Relaxed crystal structures

LiAg2VO4 (I4/mmm), relaxed in r2SCAN:
{"group": "I4/mmm", "cell": {"a": 6.696, "c": 10.113}, "sites": [["Li", "4e", 0, 0, 0.1769], ["Ag", "8h", 0.2705, 0.2705, 0], ["V", "4d", 0, 0.5, 0.25], ["O", "16n", 0, 0.2932, 0.1503]]}

LiAg2VO4 (Pc), relaxed in r2SCAN:
{"group": "Pn", "cell": {"a": 6.928, "b": 5.479, "c": 5.563, "beta": 90.77}, "sites": [["V", "2a", 0.125, 0.8209, 0], ["Li", "2a", 0.3766, 0.3185, -0.0003], ["Ag", "2a", 0.1397, 0.2035, 0.5042], ["Ag", "2a", 0.3603, 0.6897, 0.5176], ["O", "2a", 0.0866, 0.7986, 0.3031], ["O", "2a", 0.1521, 0.1223, 0.92], ["O", "2a", 0.4311, 0.2995, 0.3435], ["O", "2a", 0.3314, 0.6604, 0.9282]]}

LiAg2VO4 (I-4), relaxed in r2SCAN:
{"group": "I-4", "cell": {"a": 4.959, "c": 8.542}, "sites": [["V", "2a", 0, 0, 0], ["Ag", "2b", 0, 0, 0.5], ["Li", "2c", 0, 0.5, 0.25], ["Ag", "2d", 0, 0.5, 0.75], ["O", "8g", 0.1636, 0.232, 0.116]]}

LiAg2VO4 (P42/mcm), relaxed in r2SCAN:
{"group": "P4_2/mcm", "cell": {"a": 4.44, "c": 10.764}, "sites": [["V", "2b", 0, 0, 0.25], ["Li", "2d", 0.5, 0.5, 0.25], ["Ag", "4f", 0, 0.5, 0], ["O", "8o", 0.2257, 0.2257, 0.1589]]}

LiAg2VO4 (P21/c), relaxed in r2SCAN:
{"group": "P2_1/n", "cell": {"a": 7.031, "b": 11.051, "c": 5.414, "beta": 86.28}, "sites": [["V", "4e", 0.214, 0.3963, 0.2835], ["Li", "4e", 0.4735, 0.1569, 0.3039], ["Ag", "4e", 0.9849, 0.1152, 0.2256], ["Ag", "4e", 0.7066, 0.3831, 0.2526], ["O", "4e", 0.1928, 0.388, 0.6018], ["O", "4e", 0.2367, 0.5461, 0.1915], ["O", "4e", 0.4104, 0.3154, 0.1739], ["O", "4e", 0.0162, 0.3355, 0.1627]]}

LiAg2VO4 (Cc), relaxed in r2SCAN:
{"group": "Cc", "cell": {"a": 9.721, "b": 5.002, "c": 10.112, "beta": 118.5}, "sites": [["V", "4a", 0, -0.0875, 0.25], ["Li", "4a", 0.254, 0.9134, 0.129], ["Ag", "4a", 0.7514, -0.014, 0.3927], ["Ag", "4a", -0.0132, 0.522, -0.0218], ["O", "4a", 0.1148, 0.0594, 0.4164], ["O", "4a", 0.9009, 0.157, 0.1203], ["O", "4a", 0.1178, 0.7316, 0.193], ["O", "4a", 0.8691, 0.6971, 0.2668]]}

LiAg2VO4 (Pmn21), relaxed in r2SCAN:
{"group": "Pmn2_1", "cell": {"a": 6.229, "b": 6.268, "c": 5.405}, "sites": [["V", "2a", 0, 0.8549, 0], ["Li", "2a", 0.5, 0.8622, 0.9999], ["Ag", "4b", 0.2441, 0.3712, 0.9841], ["O", "4b", 0.231, 0.7215, 0.908], ["O", "2a", 0, 0.1017, 0.8657], ["O", "2a", 0.5, 0.1257, 0.815]]}

LiAg2VO4 (P2/c), relaxed in r2SCAN:
{"group": "P2/c", "cell": {"a": 4.426, "b": 4.428, "c": 11.125, "beta": 96.17}, "sites": [["V", "2e", 0, 0.0707, 0.25], ["Li", "2f", 0.5, 0.5683, 0.25], ["Ag", "2c", 0, 0.5, 0], ["Ag", "2d", 0.5, 0, 0], ["O", "4g", 0.2061, 0.2946, 0.1619], ["O", "4g", 0.753, 0.8417, 0.1618]]}

LiAg2VO4 (C2221), relaxed in r2SCAN:
{"group": "C222_1", "cell": {"a": 7.763, "b": 7.981, "c": 7}, "sites": [["V", "4a", 0.3191, 0, 0], ["Li", "4b", 0, 0.1903, 0.25], ["Ag", "4a", 0.7472, 0, 0], ["Ag", "4b", 0, 0.7947, 0.25], ["O", "8c", 0.1897, 0.0333, 0.1976], ["O", "8c", 0.4475, 0.1713, 0.9639]]}

LiAg2VO4 (P-1), relaxed in r2SCAN:
{"group": "P-1", "cell": {"a": 5.493, "b": 4.994, "c": 10.108, "alpha": 95.81, "beta": 117.67, "gamma": 62.54}, "sites": [["V", "2i", -0.0223, 0.9589, 0.2385], ["Li", "2i", 0.5067, 0.6593, 0.1222], ["Ag", "2i", 0.5181, 0.2732, 0.3953], ["Ag", "1c", 0, 0.5, 0], ["Ag", "1g", 0, 0.5, 0.5], ["O", "2i", 0.1668, 0.08, 0.4051], ["O", "2i", 0.7754, 0.2459, 0.095], ["O", "2i", 0.2577, 0.6398, 0.2064], ["O", "2i", 0.7286, 0.8651, 0.2511]]}

LiAg2VO4 (P21/c), relaxed in r2SCAN:
{"group": "P2_1/c", "cell": {"a": 9.823, "b": 4.951, "c": 9.918, "beta": 116.37}, "sites": [["V", "4e", 0.77, 0.6671, 0.2666], ["Li", "4e", 0.0091, 0.6407, 0.1354], ["Ag", "4e", 0.5123, 0.7796, 0.4066], ["Ag", "4e", 0.7416, 0.2845, 0.0047], ["O", "4e", 0.8718, 0.8602, 0.4188], ["O", "4e", 0.6753, 0.8824, 0.119], ["O", "4e", 0.8936, 0.4584, 0.2323], ["O", "4e", 0.6404, 0.4721, 0.3013]]}

LiAg2VO4 (Pna21), relaxed in r2SCAN:
{"group": "Pna2_1", "cell": {"a": 11.182, "b": 7.016, "c": 5.339}, "sites": [["V", "4a", 0.3995, 0.2089, 0], ["Li", "4a", 0.1594, 0.4729, 0.0015], ["Ag", "4a", 0.1079, 0.2063, 0.4829], ["Ag", "4a", 0.3711, 0.4919, 0.4824], ["O", "4a", 0.3905, 0.194, 0.3191], ["O", "4a", 0.5475, 0.2246, 0.9089], ["O", "4a", 0.1614, 0.5085, 0.3672], ["O", "4a", 0.3209, 0.4078, 0.9006]]}

LiAg2VO4 (P21/c), relaxed in r2SCAN:
{"group": "P2_1/n", "cell": {"a": 9.777, "b": 4.995, "c": 10.128, "beta": 118.97}, "sites": [["V", "4e", -0.004, 0.9143, 0.2323], ["Li", "4e", 0.2617, 0.9102, 0.1475], ["Ag", "4e", 0.7579, -0.0055, 0.4123], ["Ag", "2c", 0, 0.5, 0], ["Ag", "2b", 0, 0.5, 0.5], ["O", "4e", 0.0919, 0.16, 0.3639], ["O", "4e", 0.8802, 0.0631, 0.0665], ["O", "4e", 0.1324, 0.7101, 0.2164], ["O", "4e", 0.8829, 0.7252, 0.2891]]}

LiAg2VO4 (P2/c), relaxed in r2SCAN:
{"group": "P2/n", "cell": {"a": 9.869, "b": 4.965, "c": 9.952, "beta": 116.78}, "sites": [["V", "2f", 0.75, 0.7191, 0.25], ["V", "2e", 0.25, 0.1608, 0.25], ["Li", "4g", 0.0076, 0.6591, 0.1226], ["Ag", "4g", 0.0092, 0.2799, 0.3945], ["Ag", "4g", 0.7308, 0.3002, -0.015], ["O", "4g", 0.8445, 0.9252, 0.3996], ["O", "4g", 0.8726, 0.525, 0.2055], ["O", "4g", 0.1415, 0.3603, 0.0977], ["O", "4g", 0.1249, 0.9521, 0.2782]]}

Na2LiVO4 (P-1), relaxed in r2SCAN:
{"group": "P-1", "cell": {"a": 5.532, "b": 4.94, "c": 10.136, "alpha": 92.36, "beta": 117.18, "gamma": 63.66}, "sites": [["V", "2i", -0.0078, 0.9485, 0.2397], ["Li", "2i", 0.5132, 0.6429, 0.1249], ["Na", "2i", 0.4881, 0.1708, 0.3575], ["Na", "1c", 0, 0.5, 0], ["Na", "1g", 0, 0.5, 0.5], ["O", "2i", 0.1565, 0.0691, 0.4016], ["O", "2i", 0.7965, 0.2496, 0.0907], ["O", "2i", 0.2756, 0.6378, 0.2205], ["O", "2i", 0.7474, 0.8377, 0.2499]]}

LiAg2VO4 (Cmce), relaxed in r2SCAN:
{"group": "Cmce", "cell": {"a": 6.821, "b": 8.861, "c": 13.755}, "sites": [["Li", "8e", 0.25, 0.0199, 0.25], ["Ag", "8d", 0.2187, 0, 0], ["Ag", "8f", 0, 0.2269, 0.1145], ["V", "8f", 0, 0.2302, 0.8622], ["O", "8f", 0, 0.1421, 0.2666], ["O", "8f", 0, 0.1682, 0.468], ["O", "16g", 0.2046, 0.1163, 0.8574]]}
